Relaxed structures from a DFT study of MoO2Cl2 adsorbed on bare In0.5Ga0.5As(110)

They can include metastable forms and reference structures, such as a clean host or a free molecule. Learned potentials proposed many of the starting structures, and made any amorphous part.

A slab (As30Cl2Ga15In15MoO2), relaxed in r2SCAN+rVV10 with the first 24 atoms held:
65
Lattice="10.1604 0 0 -0.0606 14.3474 0 0 0 30" pbc="T T F"
As 9.29 2.441 5
As 2.495 7.223 5.001
As 5.863 12.005 5.002
As 2.868 0.101 5.187
As 6.235 4.884 5.186
As 9.6 9.665 5.185
In 0.324 0.246 5.726
In 3.692 5.027 5.726
In 7.057 9.808 5.729
Ga 7.025 2.679 5.833
Ga 0.23 7.46 5.834
Ga 3.598 12.243 5.835
As 5.894 1.146 7.337
In 0.028 3.471 7.277
As 9.26 5.927 7.338
In 3.393 8.253 7.279
As 2.467 10.711 7.339
In 6.761 13.036 7.279
Ga 3.418 1.101 7.382
Ga 6.785 5.884 7.382
Ga -0.008 10.668 7.379
As 2.648 3.445 7.492
As 6.013 8.226 7.495
As 9.381 13.01 7.493
As 9.304 9.532 9.437
As 2.497 14.339 9.434
As 9.476 2.279 9.534
In 6.859 2.351 9.45
Ga 3.432 4.674 9.506
As 5.919 4.795 9.452
In 0.05 7.064 9.505
As 2.683 7.056 9.549
Ga 6.822 9.451 9.496
As 6.035 11.809 9.521
In 3.409 11.887 9.483
Ga 0.023 14.272 9.46
Ga 6.87 13.117 11.443
As 9.316 13.117 11.435
As 6.041 1.044 11.53
As 2.508 3.503 11.496
As 5.92 8.297 11.512
Ga 0.037 3.398 11.646
As 9.421 5.762 11.645
Ga 3.444 8.228 11.62
As 2.652 10.59 11.639
In 3.416 1.044 11.712
In 0.017 10.649 11.674
In 6.789 5.79 11.768
Ga 0.351 7.332 13.125
Ga 3.553 12.229 13.178
Ga 7.022 2.384 13.332
In 3.67 4.991 13.277
In 7.161 9.733 13.281
In 0.168 0.164 13.42
As 5.997 12.101 13.563
As 9.423 2.566 13.815
As 2.685 7.354 13.794
As 6.114 4.571 14.015
As 9.614 9.426 13.986
As 2.657 14.265 14.025
O 6.372 0.949 14.653
Cl 8.817 12.791 15.038
Mo 6.634 13.842 15.551
O 5.228 13.307 16.288
Cl 7.857 0.245 17.372
